Relaxed structures from a DFT study of these cases:
- an O vacancy with added 2 H near the interface of amorphous SiO2 on amorphous InGaZnO4 (model 2)
- an O vacancy near the interface of amorphous SiO2 on amorphous InGaZnO4 (model 2)

They can include metastable forms and reference structures, such as a clean host or a free molecule. Learned potentials proposed many of the starting structures, and made any amorphous part.

A periodic cell (Ga20H2In20O149Si35Zn20, charge +4), relaxed in HSE06:
246
Lattice="11 0 0 0 11 0 0 0 26.7144" pbc="T T T"
O 3.494 9.166 0.131
In 0.086 9.251 0.14
O 7.028 1.709 0.247
Zn 9.083 1.29 0.291
In 8.778 6.341 0.342
Zn 10.649 3.721 0.698
H 4.275 5.785 0.845
O 6.743 6.944 0.768
O 6.935 9.568 0.757
Zn 5.999 0.275 0.967
O 9.776 10.668 1.046
Zn 2.639 7.704 1.215
Ga 2.61 10.679 1.167
O 9.812 7.923 1.335
O 4.101 6.353 1.605
Zn 2.342 2.736 1.741
O 4.337 0.113 1.784
O 9.456 2.552 1.783
O 1.473 9.32 1.841
O 0.972 4.216 2.059
O 9.153 5.375 2.123
O 1.719 1.008 2.195
In 8.495 9.413 2.342
Zn 10.616 0.861 2.516
Zn 10.851 6.689 2.501
O 3.693 3.564 2.746
In 5.881 6.777 2.7
In 8.009 3.435 2.927
O 1.703 6.957 2.872
O 6.609 2.064 3.444
In 2.918 5.335 3.368
O 7.619 7.737 3.455
Ga 4.657 10.376 3.486
O 8.986 10.972 3.575
O 6.863 5.157 3.668
Ga 1.751 8.711 3.69
O 3.641 8.855 3.657
O 6.472 10.255 3.713
In 0.169 3.722 3.921
Ga 8.607 6.064 3.917
Zn 4.78 2.517 3.969
O 0.196 1.744 4.233
O 4.543 6.411 4.327
Zn 1.965 0.922 4.373
O 10.224 6.794 4.403
O 3.949 0.724 4.519
O 9.245 4.189 4.476
Ga 7.367 0.752 4.565
O 1.006 10.115 4.644
O 1.636 4.748 5.08
Zn 10.102 0.176 5.216
Zn 6.982 8.775 5.178
O 4.5 3.838 5.439
Ga 5.761 5.233 5.389
O 1.878 7.85 5.502
Ga 3.792 7.834 5.479
O 8.698 1.5 5.683
O 5.12 9.097 5.943
O 6.712 6.804 6.083
O 8.449 9.65 6.079
O 2.366 1.914 6.242
Ga 2.805 3.715 6.208
In 0.273 6.468 6.234
O 6.277 0.996 6.266
O 7.039 4.276 6.423
In 9.118 3.362 6.541
Ga 1.156 9.59 6.5
In 4.402 0.128 6.557
O 0.064 0.078 6.935
O 9.551 5.43 7.002
O 4.071 6.691 6.963
O 2.794 9.914 7.242
Ga 7.77 5.875 7.329
Zn 7.999 0.484 7.373
Ga 0.938 1.594 7.444
Zn 6.295 2.721 7.375
O 10.997 3.169 7.45
O 10.941 8.395 7.423
Zn 5.628 7.803 7.511
Ga 9.102 8.9 7.609
O 2.89 4.204 7.944
O 8.139 2.356 8.188
O 1.126 6.143 8.186
O 8.235 7.462 8.338
Ga 3.052 6.075 8.372
O 4.476 0.678 8.596
O 8.445 10.181 8.787
Zn 3.412 2.571 8.915
Zn 0.268 4.49 8.894
O 5.46 3.109 9.044
O 5.477 8.825 9.039
O 1.736 1.507 9.083
O 7.25 5.295 9.051
In 3.594 9.769 9.197
Ga 0.716 7.88 9.262
O 2.629 7.787 9.496
O 4.274 5.855 9.783
Ga 8.759 6.213 9.829
Ga 8.671 2.734 9.902
Ga 5.722 4.705 9.934
O 0.558 9.627 10.039
Zn 9.853 10.585 10.096
O 10.029 1.527 10.164
O 9.536 4.424 10.18
O 10.353 7.131 10.209
In 7.025 8.95 10.375
In 5.326 1.382 10.468
Ga 0.758 1.97 10.544
O 1.074 3.823 10.793
O 3.739 2.664 10.878
O 7.401 2.162 11.137
O 3.507 10.603 11.073
Ga 3.763 7.083 11.158
O 7.905 7.129 11.194
O 6.117 10.659 11.316
O 8.729 9.738 11.546
Ga 2.759 3.912 11.687
O 5.965 4.766 11.752
In 1.599 10.108 11.774
O 5.354 7.898 11.87
Zn 10.575 4.661 11.961
O 0.963 1.103 12.123
O 3.048 5.67 12.229
O 2.742 8.255 12.247
In 9.659 7.952 12.282
In 7.63 0.395 12.491
Zn 6.92 3.391 12.712
O 10.799 6.319 12.814
In 6.702 6.42 12.804
In 4.41 9.654 12.759
Zn 1.486 7.053 13.16
O 0.338 9.037 13.302
O 2.544 3.434 13.445
O 6.185 1.82 13.502
O 10.344 3.468 13.626
O 8.075 4.729 13.582
O 2.47 10.432 13.815
O 9.014 0.701 13.868
In 0.931 2.097 13.912
O 8.158 7.574 13.85
O 5.633 10.451 14.18
In 3.458 5.058 14.283
O 5.25 6.216 14.425
Si 1.159 9.82 14.502
Si 9.171 4.074 14.6
Si 5.624 0.958 14.766
O 0.185 0.03 15.005
O 2.165 6.486 15.056
O 4.166 1.486 15.243
Si 9.548 10.95 15.158
O 8.96 9.476 15.348
O 8.323 2.978 15.436
Si 8.149 8.1 15.376
O 1.63 2.389 15.752
O 9.835 4.986 15.795
Si 5.291 7.181 15.759
O 6.592 8.095 15.839
O 4.014 8.173 15.766
O 1.437 8.885 15.782
O 6.617 1.103 16.05
Si 3.152 2.328 16.149
Si 2.487 7.709 16.078
O 3.831 3.914 16.169
O 9.213 0.742 16.519
Si 8.005 1.802 16.485
O 8.874 7.239 16.524
O 5.116 6.117 16.975
Si 9.281 5.801 17.071
Si 4.615 4.659 17.424
O 3.142 1.815 17.678
O 2.386 7.358 17.65
O 8.059 5.051 17.808
O 5.824 3.742 17.897
O 7.985 2.384 17.994
O 10.325 6.092 18.299
O 0.716 0.601 18.438
Si 7.336 3.767 18.451
O 3.591 4.788 18.645
Si 1.997 1.607 18.778
Si 2.43 7.823 19.186
O 1.373 3.022 19.27
O 2.874 9.348 19.407
O 9.85 9.529 19.41
Si 10.825 10.889 19.591
Si 10.843 6.386 19.761
O 0.942 7.53 19.799
O 2.84 0.933 19.997
O 7.372 3.853 20.069
Si 3.76 5.387 20.133
O 3.421 6.947 20.086
O 9.864 0.971 20.342
O 0.199 5.028 20.533
Si 2.49 10.456 20.525
Si 1.321 3.833 20.652
O 5.263 5.325 20.66
O 0.895 10.375 20.692
Si 9.274 8.925 20.799
O 9.645 7.167 20.865
O 2.723 4.545 21.041
O 7.691 8.912 21.139
Si 6.539 4.569 21.237
Si 9.364 0.544 21.819
O 0.973 2.787 21.819
O 7.746 0.474 21.919
O 7.517 5.718 21.876
O 9.792 9.93 21.988
O 3.106 10.214 21.975
O 5.998 3.507 22.319
Si 8.905 6.363 22.28
O 5.608 9.885 22.333
Si 7.185 9.99 22.301
O 4.61 1.238 22.854
Si 4.317 10.65 22.911
O 9.984 1.496 22.952
O 9.785 5.254 23.013
Si 0.375 2.29 23.208
O 8.946 7.587 23.274
Si 5.194 2.626 23.385
O 7.733 9.732 23.827
O 1.336 1.354 24.115
O 3.944 3.434 24.076
O 0.204 3.561 24.179
O 0.955 6.072 24.248
Si 10.705 5.06 24.335
Si 8.846 8.725 24.414
O 3.996 10.156 24.42
O 6.274 2.342 24.571
O 3.131 7.59 24.712
O 10.204 9.248 25.005
Si 2.067 6.531 25.327
Si 3.972 8.835 25.347
O 5.514 8.322 25.482
Si 3.531 3.685 25.61
H 8.222 4.116 25.642
Si 1.251 1.463 25.733
O 8.071 7.911 25.662
O 9.951 5.105 25.808
O 2.904 5.168 25.823
Si 6.383 2.911 26.065
O 2.461 2.567 26.229
O 7.418 4.194 26.176
O 10.859 2.053 26.314
O 1.568 10.998 26.335
O 4.907 3.475 26.505
Si 6.703 8.27 26.526
O 1.303 7.23 26.565

A periodic cell (Ga20H2In20O149Si35Zn20, charge +2), relaxed in HSE06:
246
Lattice="11 0 0 0 11 0 0 0 26.7144" pbc="T T T"
O 6.851 1.302 0.016
In 8.224 5.481 0.037
O 3.57 9.069 0.119
In 0.112 9.195 0.093
Zn 8.935 1.102 0.186
O 7.156 3.792 0.463
Zn 10.632 3.452 0.625
O 6.679 6.723 0.656
H 9.26 7.659 0.692
O 6.818 9.335 0.823
Zn 5.791 10.965 0.803
O 9.676 10.526 1.004
Ga 2.554 10.598 1.147
Zn 2.701 7.599 1.227
O 9.834 7.929 1.417
O 9.376 2.365 1.682
Zn 2.24 2.666 1.73
O 4.009 6.287 1.697
O 4.239 0.031 1.806
O 1.469 9.232 1.801
O 0.828 4.16 2.013
O 9.028 5.36 1.979
O 1.601 0.923 2.129
Zn 10.813 6.34 2.289
In 8.372 9.386 2.379
Zn 10.513 0.813 2.458
In 5.748 6.686 2.612
In 7.885 3.401 2.674
O 1.546 6.883 2.876
O 3.44 3.406 2.954
In 2.91 5.348 3.259
O 6.554 2.049 3.434
O 7.5 7.671 3.39
Ga 4.59 10.287 3.499
O 6.782 5.108 3.623
Ga 1.636 8.616 3.647
O 8.924 10.95 3.554
O 3.538 8.794 3.702
O 6.413 10.21 3.708
Ga 8.526 5.995 3.78
In 0.125 3.685 3.926
Zn 4.739 2.45 4.001
O 0.149 1.697 4.204
Zn 1.904 0.867 4.301
O 9.146 4.074 4.339
O 10.153 6.651 4.303
O 4.479 6.33 4.412
O 3.872 0.651 4.503
Ga 7.315 0.734 4.521
O 0.919 10.051 4.599
O 1.578 4.73 5.08
Zn 6.905 8.695 5.148
Zn 10.066 0.143 5.177
Ga 5.744 5.184 5.334
O 4.54 3.729 5.543
O 1.787 7.812 5.506
Ga 3.719 7.783 5.463
O 8.639 1.419 5.684
O 5.052 9.067 5.929
O 8.383 9.58 6.029
In 0.224 6.41 6.141
O 6.646 6.776 6.097
O 6.202 0.976 6.237
O 2.322 1.887 6.222
Ga 2.774 3.689 6.155
In 9.035 3.322 6.435
O 7.032 4.262 6.392
In 4.331 0.097 6.53
Ga 1.098 9.539 6.456
O 0.018 0.036 6.906
O 9.523 5.381 6.983
O 3.966 6.73 7.01
O 2.72 9.897 7.231
Zn 7.911 0.47 7.342
Zn 6.188 2.727 7.297
Ga 7.739 5.851 7.3
Ga 0.884 1.564 7.398
O 10.9 3.112 7.396
O 10.878 8.368 7.407
Zn 5.559 7.778 7.493
Ga 9.049 8.879 7.562
O 2.804 4.183 7.904
O 8.053 2.348 8.143
O 1.049 6.136 8.168
O 8.21 7.436 8.316
Ga 2.961 6.038 8.364
O 4.409 0.665 8.571
O 8.378 10.162 8.747
Zn 0.129 4.493 8.775
Zn 3.336 2.564 8.876
O 5.395 3.111 9
O 7.184 5.297 9.03
O 5.422 8.812 9.021
O 1.659 1.504 9.057
Ga 0.645 7.864 9.223
In 3.535 9.749 9.168
O 2.556 7.78 9.516
Ga 8.602 2.74 9.838
O 4.182 5.825 9.783
Ga 8.699 6.218 9.802
Ga 5.655 4.702 9.9
O 0.486 9.618 10.016
Zn 9.797 10.594 10.039
O 9.958 1.535 10.141
O 9.481 4.428 10.134
O 10.297 7.128 10.208
In 6.979 8.971 10.334
In 5.272 1.393 10.415
Ga 0.688 1.994 10.511
O 3.684 2.672 10.844
O 1.022 3.834 10.78
O 3.454 10.597 11.041
O 7.345 2.178 11.098
Ga 3.69 7.1 11.133
O 7.85 7.149 11.163
O 6.064 10.676 11.28
O 8.677 9.756 11.508
Ga 2.712 3.93 11.653
O 5.921 4.779 11.721
In 1.542 10.126 11.73
O 5.29 7.908 11.846
Zn 10.544 4.682 11.921
O 0.907 1.123 12.09
O 2.987 5.691 12.216
In 9.622 7.97 12.24
O 2.687 8.276 12.254
In 7.579 0.416 12.448
Zn 6.892 3.413 12.673
In 4.352 9.667 12.741
O 10.755 6.333 12.801
In 6.665 6.438 12.766
Zn 1.437 7.069 13.163
O 0.282 9.075 13.27
O 2.535 3.451 13.417
O 6.15 1.852 13.473
O 8.052 4.742 13.546
O 10.31 3.47 13.59
O 8.942 0.688 13.849
O 8.137 7.59 13.816
O 2.414 10.489 13.773
In 0.919 2.118 13.883
O 5.577 10.49 14.146
In 3.431 5.09 14.256
O 5.242 6.231 14.387
Si 1.11 9.863 14.462
Si 9.148 4.091 14.572
Si 5.583 0.995 14.737
O 0.14 0.072 14.975
O 2.149 6.52 15.053
Si 9.502 10.961 15.14
O 4.131 1.535 15.22
O 8.972 9.466 15.341
O 8.291 3.005 15.418
Si 8.144 8.097 15.352
O 4.006 8.241 15.614
O 1.615 2.454 15.719
Si 5.273 7.237 15.693
O 1.413 8.923 15.729
O 9.835 4.995 15.75
O 6.578 8.142 15.787
O 6.574 1.135 16.022
Si 2.497 7.778 16.031
Si 3.136 2.402 16.126
O 3.84 3.978 16.135
O 9.161 0.761 16.491
Si 7.961 1.832 16.469
O 8.827 7.207 16.493
O 5.064 6.211 16.93
Si 9.364 5.814 17.068
Si 4.615 4.739 17.398
O 2.505 7.514 17.609
O 3.137 1.938 17.661
O 5.875 3.879 17.837
O 8.203 5.043 17.89
O 7.932 2.397 17.98
O 10.508 6.148 18.163
O 0.72 0.766 18.432
Si 7.36 3.808 18.47
O 3.596 4.835 18.621
Si 1.999 1.753 18.781
Si 2.53 7.918 19.169
O 1.373 3.164 19.261
O 9.859 9.75 19.294
O 2.939 9.452 19.436
Si 10.836 0.037 19.586
Si 10.828 6.528 19.704
O 1.089 7.522 19.759
O 2.873 1.069 19.967
O 3.6 7.048 19.992
O 7.319 3.831 20.087
Si 3.748 5.46 20.108
O 9.883 1.093 20.387
O 0.104 5.134 20.508
O 9.672 7.393 20.469
Si 2.538 10.593 20.516
Si 1.241 3.982 20.642
Si 9.291 8.959 20.626
O 5.215 5.255 20.686
O 0.942 10.517 20.665
O 2.632 4.734 21.012
O 7.703 9.006 21.016
Si 6.421 4.416 21.282
Si 9.397 0.544 21.834
O 0.972 2.876 21.795
O 9.813 9.93 21.884
O 7.785 0.483 22.02
O 3.2 10.444 21.958
O 5.805 3.254 22.21
O 7.294 5.454 22.167
O 5.664 9.853 22.347
Si 7.253 9.954 22.275
O 10.048 1.488 22.967
Si 4.398 10.591 22.995
Si 0.463 2.247 23.172
Si 8.294 5.832 23.328
O 4.835 1.1 23.363
O 9.563 4.86 23.368
O 8.885 7.317 23.372
Si 5.231 2.634 23.56
O 7.809 9.581 23.781
O 1.384 1.212 24.032
O 3.883 3.366 24.144
O 0.46 3.461 24.241
O 0.83 6.011 24.334
Si 8.888 8.564 24.416
O 3.933 9.898 24.369
Si 10.726 4.847 24.481
H 7.555 5.599 24.647
O 6.39 2.872 24.697
O 3.143 7.364 24.783
O 10.268 9.109 24.941
Si 3.995 8.631 25.346
Si 1.996 6.394 25.401
O 5.57 8.181 25.408
Si 1.175 1.289 25.648
Si 3.393 3.529 25.673
O 8.179 7.871 25.782
O 2.722 4.982 25.886
O 10.046 4.848 25.981
O 10.735 1.797 26.177
O 2.293 2.415 26.242
Si 6.252 2.771 26.311
O 1.55 10.84 26.271
Si 6.721 8.092 26.502
O 4.677 3.116 26.617
O 1.278 7.175 26.618

A periodic cell (Ga20H2In20O149Si35Zn20, charge +2), relaxed in HSE06:
246
Lattice="11 0 0 0 11 0 0 0 26.7144" pbc="T T T"
In 0.025 9.253 0.033
O 6.799 1.345 0.077
In 8.311 5.443 0.133
O 3.434 9.097 0.053
Zn 8.892 1.199 0.252
O 7.165 3.808 0.52
O 6.755 6.717 0.631
H 9.162 7.707 0.631
O 6.751 9.318 0.772
Zn 5.739 10.952 0.755
Zn 10.743 3.426 0.869
O 9.618 10.576 0.992
Ga 2.489 10.607 1.094
Zn 2.617 7.62 1.195
O 9.733 7.971 1.361
O 3.955 6.332 1.673
O 4.186 0.025 1.763
O 9.373 2.381 1.801
Zn 2.352 2.621 1.835
O 1.385 9.264 1.77
O 1.577 0.928 2.128
O 9.024 5.383 2.111
O 0.962 4.13 2.208
Zn 10.711 6.455 2.371
In 8.287 9.41 2.351
Zn 10.492 0.788 2.499
In 5.714 6.66 2.58
In 7.882 3.424 2.772
O 3.581 3.459 2.945
O 1.481 6.918 2.867
In 2.835 5.344 3.216
O 7.433 7.685 3.387
O 6.556 2.055 3.482
Ga 4.551 10.305 3.464
Ga 1.607 8.647 3.631
O 8.903 10.918 3.574
O 6.751 5.119 3.659
O 3.5 8.813 3.685
O 6.377 10.224 3.68
Ga 8.47 6.036 3.865
Zn 4.758 2.461 4.074
In 0.114 3.668 4.051
O 0.132 1.672 4.242
Zn 1.885 0.857 4.342
O 9.142 4.106 4.43
O 4.434 6.319 4.394
O 10.08 6.744 4.378
O 3.852 0.659 4.502
Ga 7.305 0.719 4.539
O 0.894 10.058 4.608
O 1.576 4.756 5.128
Zn 6.87 8.702 5.136
Zn 10.037 0.131 5.207
Ga 5.698 5.204 5.36
Ga 3.69 7.77 5.445
O 1.766 7.825 5.509
O 4.535 3.723 5.621
O 8.621 1.418 5.705
O 5.02 9.058 5.918
O 8.334 9.588 6.046
O 6.634 6.783 6.099
O 6.178 0.974 6.244
O 2.304 1.901 6.236
Ga 2.759 3.708 6.199
In 0.195 6.436 6.176
O 7.008 4.277 6.412
In 4.315 0.087 6.533
In 9.001 3.322 6.487
Ga 1.084 9.535 6.465
O 0.008 0.032 6.925
O 9.508 5.388 7.044
O 3.955 6.713 7
O 2.703 9.904 7.243
Zn 6.144 2.741 7.298
Ga 7.715 5.857 7.321
Zn 7.878 0.473 7.362
Ga 0.871 1.562 7.416
O 10.888 3.112 7.403
O 10.851 8.374 7.417
Zn 5.532 7.789 7.488
Ga 9.019 8.882 7.571
O 2.774 4.189 7.951
O 8.02 2.346 8.167
O 1.039 6.15 8.183
O 8.177 7.447 8.338
Ga 2.954 6.051 8.38
O 4.4 0.668 8.576
Zn 0.12 4.501 8.78
O 8.364 10.169 8.759
Zn 3.322 2.565 8.905
O 5.378 3.114 9.018
O 5.409 8.816 9.022
O 1.648 1.504 9.074
O 7.179 5.291 9.051
Ga 0.635 7.869 9.237
In 3.524 9.756 9.178
O 2.551 7.784 9.52
O 4.187 5.838 9.792
Ga 8.694 6.212 9.814
Ga 8.595 2.738 9.855
Ga 5.648 4.702 9.92
O 0.481 9.62 10.027
Zn 9.789 10.593 10.047
O 9.48 4.422 10.149
O 9.954 1.535 10.151
O 10.285 7.131 10.216
In 6.97 8.958 10.337
In 5.266 1.389 10.424
Ga 0.681 1.999 10.533
O 1.026 3.835 10.801
O 3.681 2.667 10.87
O 3.447 10.603 11.05
O 7.34 2.171 11.111
Ga 3.691 7.102 11.146
O 7.845 7.14 11.178
O 6.057 10.668 11.282
O 8.671 9.746 11.512
Ga 2.713 3.93 11.678
O 5.918 4.776 11.741
In 1.537 10.131 11.741
Zn 10.549 4.676 11.936
O 5.291 7.908 11.858
O 0.905 1.125 12.109
O 2.993 5.694 12.232
In 9.618 7.965 12.25
O 2.685 8.279 12.257
In 7.569 0.404 12.455
Zn 6.897 3.41 12.686
In 4.346 9.668 12.749
O 10.758 6.333 12.807
In 6.664 6.433 12.783
Zn 1.434 7.078 13.177
O 0.293 9.07 13.284
O 2.542 3.461 13.444
O 6.166 1.847 13.483
O 10.322 3.444 13.587
O 8.06 4.718 13.574
O 8.141 7.573 13.83
O 2.42 10.496 13.784
O 8.913 0.612 13.879
In 0.942 2.11 13.911
O 5.555 10.499 14.155
In 3.431 5.108 14.278
O 5.251 6.241 14.413
Si 1.12 9.865 14.473
Si 9.168 4.061 14.581
Si 5.588 1.001 14.748
O 0.146 0.075 14.976
O 2.151 6.541 15.068
O 4.157 1.589 15.237
Si 9.513 10.905 15.159
O 8.347 2.96 15.439
Si 8.152 8.061 15.372
O 9.053 9.387 15.382
O 4.006 8.273 15.593
O 1.635 2.464 15.748
O 9.877 4.972 15.742
Si 5.276 7.274 15.699
O 6.582 8.179 15.783
O 1.418 8.939 15.752
O 6.588 1.109 16.025
Si 2.51 7.798 16.043
Si 3.157 2.441 16.153
O 3.82 4.035 16.184
O 9.164 0.692 16.513
Si 7.983 1.783 16.476
O 8.752 7.116 16.515
O 5.038 6.279 16.957
Si 9.438 5.781 17.073
Si 4.712 4.764 17.391
O 6.057 3.94 17.557
O 2.551 7.539 17.622
O 3.186 1.977 17.687
O 7.958 2.33 17.992
O 8.408 4.959 18.011
O 10.634 6.211 18.078
O 0.761 0.82 18.38
Si 7.414 3.769 18.421
Si 2.031 1.794 18.79
O 3.906 4.744 18.767
Si 2.597 7.934 19.184
O 9.849 9.785 19.17
O 1.429 3.209 19.288
Si 10.847 0.054 19.485
O 3.017 9.462 19.481
Si 10.882 6.583 19.638
O 1.146 7.57 19.77
O 2.872 1.087 19.983
O 7.136 3.758 20.004
O 3.675 7.045 19.975
Si 3.889 5.48 20.211
O 9.896 1.118 20.277
O 9.665 7.425 20.32
O 0.15 5.208 20.466
Si 9.252 8.976 20.483
Si 2.525 10.609 20.517
O 0.927 10.496 20.57
Si 1.281 4.061 20.65
O 7.655 9.021 20.861
O 2.691 4.775 21.033
O 5.304 5.393 20.967
Si 6.499 4.383 21.327
Si 9.357 0.534 21.687
O 7.739 0.503 21.815
O 0.911 3.023 21.835
O 9.764 9.927 21.75
O 3.11 10.508 22.003
O 7.699 5.168 22.101
Si 7.195 9.989 22.107
O 5.601 9.917 22.193
O 5.832 3.25 22.259
O 9.997 1.404 22.863
Si 4.378 10.62 22.963
Si 0.215 2.415 23.134
O 8.859 7.417 23.176
O 4.828 1.11 23.398
Si 7.914 6.117 23.371
Si 5.225 2.647 23.601
O 7.742 9.648 23.626
H 6.599 6.415 23.949
O 10.588 3.634 23.971
O 1.257 1.621 24.093
O 3.875 3.387 24.176
Si 8.83 8.641 24.276
O 3.976 9.875 24.328
O 0.606 5.985 24.38
O 8.781 5.35 24.569
O 2.974 7.406 24.701
O 6.368 2.893 24.752
Si 10.4 4.977 24.768
O 10.195 9.177 24.864
Si 3.894 8.614 25.305
Si 1.848 6.428 25.359
O 5.431 8.073 25.457
O 8.085 7.95 25.625
Si 1.114 1.435 25.694
Si 3.371 3.604 25.695
O 2.636 5.041 25.822
O 1.481 10.942 26.213
O 10.69 1.929 26.252
O 2.273 2.506 26.305
Si 6.223 2.823 26.366
O 10.285 4.883 26.388
Si 6.679 8.07 26.442
O 1.184 7.242 26.584
O 4.657 3.233 26.654

A periodic cell (Ga20H2In20O149Si35Zn20, charge +1, net moment 1 μB), relaxed in HSE06:
246
Lattice="11 0 0 0 11 0 0 0 26.7144" pbc="T T T"
O 3.486 9.062 0.108
In 10.984 9.058 0.093
O 6.942 1.521 0.168
Zn 9.011 1.173 0.251
In 8.542 5.967 0.356
O 7.236 4.041 0.607
Zn 10.709 3.516 0.682
O 6.686 6.941 0.755
O 6.838 9.527 0.756
Zn 5.862 0.182 0.918
O 9.718 10.533 0.998
Ga 2.527 10.539 1.106
Zn 2.649 7.568 1.224
O 9.655 7.777 1.264
O 3.944 6.259 1.708
O 4.226 0.02 1.778
O 9.483 2.403 1.79
Zn 2.344 2.565 1.775
O 1.422 9.186 1.803
O 0.996 4.061 2.071
O 1.627 0.855 2.164
O 9.132 5.327 2.231
In 8.415 9.267 2.267
Zn 10.549 0.742 2.469
Zn 10.671 6.657 2.503
In 7.889 3.441 2.644
In 5.702 6.643 2.618
O 1.489 6.868 2.946
O 3.541 3.365 2.974
In 2.825 5.265 3.207
O 6.599 2.022 3.405
O 7.457 7.645 3.435
Ga 4.567 10.279 3.464
O 8.928 10.816 3.539
O 6.752 5.081 3.671
Ga 1.659 8.617 3.652
O 3.546 8.768 3.698
O 6.376 10.197 3.712
In 0.062 3.626 3.867
Ga 8.465 5.981 3.938
Zn 4.803 2.412 4.046
O 0.143 1.647 4.231
Zn 1.909 0.843 4.31
O 4.431 6.264 4.419
O 3.869 0.625 4.507
Ga 7.351 0.675 4.452
O 9.142 4.069 4.451
O 10.034 6.775 4.489
O 0.929 10.023 4.623
O 1.535 4.673 5.084
Zn 6.892 8.691 5.112
Zn 10.075 0.094 5.164
Ga 5.713 5.148 5.359
Ga 3.719 7.721 5.464
O 1.799 7.792 5.544
O 4.549 3.667 5.605
O 8.629 1.348 5.658
O 5.042 9.011 5.946
Ga 2.753 3.643 6.143
O 6.663 6.722 6.11
O 8.32 9.568 6.092
O 6.182 0.953 6.232
O 2.319 1.837 6.245
In 0.241 6.373 6.162
In 9.016 3.242 6.443
O 7.03 4.223 6.421
In 4.328 0.055 6.521
Ga 1.101 9.497 6.473
O 0.003 10.984 6.923
O 3.982 6.677 7.029
O 9.546 5.314 7.114
Zn 7.868 0.388 7.302
Zn 6.154 2.682 7.287
Ga 7.733 5.789 7.33
O 2.712 9.884 7.256
Ga 0.881 1.507 7.412
O 10.87 3.032 7.411
O 10.873 8.333 7.439
Zn 5.575 7.746 7.486
Ga 9.046 8.834 7.576
O 2.799 4.135 7.896
O 8.036 2.273 8.146
O 1.058 6.106 8.18
O 8.199 7.397 8.338
Ga 2.964 5.972 8.366
O 4.415 0.628 8.577
Zn 10.97 4.522 8.664
O 8.373 10.116 8.777
Zn 3.325 2.529 8.881
O 5.394 3.074 9.011
O 5.426 8.762 9.032
O 1.653 1.466 9.079
O 7.17 5.264 9.067
Ga 0.649 7.828 9.238
In 3.55 9.713 9.169
O 2.562 7.752 9.535
Ga 8.596 2.699 9.827
O 4.155 5.765 9.809
Ga 8.69 6.188 9.819
Ga 5.639 4.659 9.921
O 0.484 9.577 10.039
Zn 9.813 10.574 10.033
O 9.474 4.392 10.14
O 9.955 1.509 10.169
O 10.302 7.082 10.225
In 7.018 8.963 10.295
In 5.268 1.357 10.411
Ga 0.683 1.992 10.523
O 3.691 2.646 10.855
O 1.032 3.801 10.858
O 3.466 10.572 11.043
O 7.346 2.157 11.104
Ga 3.672 7.075 11.134
O 7.853 7.139 11.173
O 6.079 10.642 11.274
O 8.699 9.737 11.518
Ga 2.727 3.902 11.678
O 5.913 4.754 11.745
In 1.552 10.113 11.732
Zn 10.57 4.676 11.917
O 5.273 7.868 11.854
O 0.91 1.101 12.099
O 2.973 5.676 12.236
In 9.628 7.951 12.244
O 2.681 8.26 12.266
In 7.596 0.397 12.428
Zn 6.904 3.392 12.679
In 4.364 9.634 12.731
O 10.752 6.317 12.83
In 6.66 6.426 12.762
Zn 1.429 7.07 13.187
O 0.293 9.056 13.287
O 6.162 1.824 13.468
O 2.584 3.43 13.451
O 10.328 3.451 13.6
O 8.06 4.719 13.563
O 8.136 7.569 13.823
O 2.427 10.482 13.776
O 8.923 0.639 13.867
In 0.945 2.109 13.88
O 5.562 10.466 14.147
In 3.438 5.11 14.258
O 5.254 6.241 14.4
Si 1.125 9.857 14.465
Si 9.165 4.068 14.578
Si 5.588 0.971 14.728
O 0.15 0.066 14.969
O 2.162 6.53 15.093
Si 9.518 10.92 15.143
O 4.151 1.537 15.227
O 8.316 2.971 15.42
Si 8.152 8.07 15.358
O 9.027 9.411 15.361
O 4.018 8.26 15.612
O 1.627 2.44 15.727
Si 5.284 7.256 15.695
O 1.425 8.936 15.747
O 9.854 4.968 15.763
O 6.587 8.164 15.791
O 6.587 1.093 16.007
Si 3.154 2.419 16.114
O 3.848 3.999 16.123
Si 2.516 7.8 16.054
O 9.171 0.713 16.494
Si 7.975 1.786 16.451
O 8.784 7.15 16.506
O 5.068 6.237 16.937
Si 9.39 5.787 17.082
Si 4.642 4.749 17.38
O 2.548 7.585 17.64
O 3.174 1.994 17.661
O 5.924 3.891 17.747
O 8.284 4.983 17.947
O 7.933 2.339 17.962
O 10.545 6.188 18.148
O 0.772 0.797 18.403
Si 7.377 3.755 18.442
O 3.651 4.822 18.627
Si 2.03 1.799 18.773
Si 2.579 7.952 19.21
O 1.38 3.196 19.264
O 9.9 9.802 19.252
O 3.005 9.472 19.538
Si 10.88 0.082 19.56
Si 10.851 6.571 19.693
O 1.13 7.544 19.777
O 2.91 1.117 19.952
O 7.256 3.708 20.046
O 3.651 7.048 19.992
Si 3.776 5.459 20.112
O 9.935 1.161 20.336
O 9.689 7.457 20.426
O 0.101 5.174 20.503
Si 1.238 4.017 20.648
Si 9.299 9.024 20.579
Si 2.574 10.663 20.555
O 5.224 5.224 20.719
O 0.975 10.567 20.653
O 7.703 9.089 20.935
O 2.631 4.768 21.002
Si 6.484 4.419 21.253
Si 9.405 0.618 21.771
O 0.968 2.926 21.808
O 9.814 10.004 21.826
O 7.785 0.579 21.877
O 7.496 5.53 21.865
O 3.207 10.629 22.018
Si 7.24 10.063 22.177
O 5.965 3.363 22.34
O 5.649 9.957 22.266
O 10.035 1.533 22.933
Si 4.443 10.704 23.028
Si 0.435 2.308 23.189
Si 8.282 6.008 23.151
O 8.863 7.486 23.238
O 4.986 1.173 23.441
O 9.447 5.001 23.546
Si 5.361 2.719 23.673
O 7.802 9.743 23.682
O 1.375 1.299 24.048
O 3.976 3.415 24.198
O 0.353 3.525 24.231
O 0.818 6.051 24.294
Si 8.837 8.696 24.349
H 7.272 5.85 24.378
O 3.962 9.975 24.376
Si 10.689 4.925 24.571
O 3.107 7.434 24.716
O 6.488 3.012 24.82
O 10.236 9.179 24.889
H 7.646 5.659 25.296
Si 3.951 8.685 25.335
Si 1.99 6.438 25.351
O 5.505 8.221 25.433
O 8.061 8.029 25.645
Si 1.209 1.33 25.675
Si 3.453 3.597 25.718
O 2.729 5.037 25.846
O 10.18 4.938 26.118
O 10.789 1.871 26.226
O 2.375 2.44 26.252
O 1.54 10.864 26.259
Si 6.359 3.006 26.449
Si 6.69 8.238 26.497
O 1.27 7.201 26.575
O 4.744 3.283 26.688
